Relaxed surfaces of CdO2Ca (P4/mmm)

Miller indices refer to the conventional cell with roughly a = 3.4 Å, c = 4.8 Å. A slab's termination, or an adsorbate's site, needn't be the most stable one. Unless it was free, the lattice is the bulk crystal's, which may come from another functional.

A (110) slab (7 Ca, 7 Cd and 14 O atoms), relaxed in r2SCAN:
28
Lattice="4.7369 0 0 0 4.7489 0 0 0 29.2666" pbc="T T F"
O 2.368 0 7.533
O 0 2.374 7.534
Ca 2.368 2.374 7.489
Cd 0 0 7.581
O 0 0 9.91
Ca 2.368 0 9.89
Cd 0 2.374 9.874
O 2.368 2.374 9.851
Cd 0 0 12.265
O 2.368 0 12.261
O 0 2.374 12.256
Ca 2.368 2.374 12.253
O 0 0 14.633
Ca 2.368 0 14.633
Cd 0 2.374 14.633
O 2.368 2.374 14.633
Cd 0 0 17.002
O 2.368 0 17.005
O 0 2.374 17.01
Ca 2.368 2.374 17.014
O 0 0 19.357
Ca 2.368 0 19.377
Cd 0 2.374 19.393
O 2.368 2.374 19.416
Cd 0 0 21.685
O 2.368 0 21.734
O 0 2.374 21.732
Ca 2.368 2.374 21.778

A (001) slab (3 Ca, 3 Cd and 6 O atoms), relaxed in r2SCAN with the first 4 atoms held:
12
Lattice="3.358 0 0 0 3.358 0 0 0 26.8623" pbc="T T F"
Cd 0 0 12.247
O 1.679 1.679 12.247
O 0 0 14.615
Ca 1.679 1.679 14.615
Cd 0 0 7.512
O 1.679 1.679 7.506
O 0 0 9.878
Ca 1.679 1.679 9.878
Cd 0 0 16.986
O 1.679 1.679 16.98
O 0 0 19.321
Ca 1.679 1.679 19.284
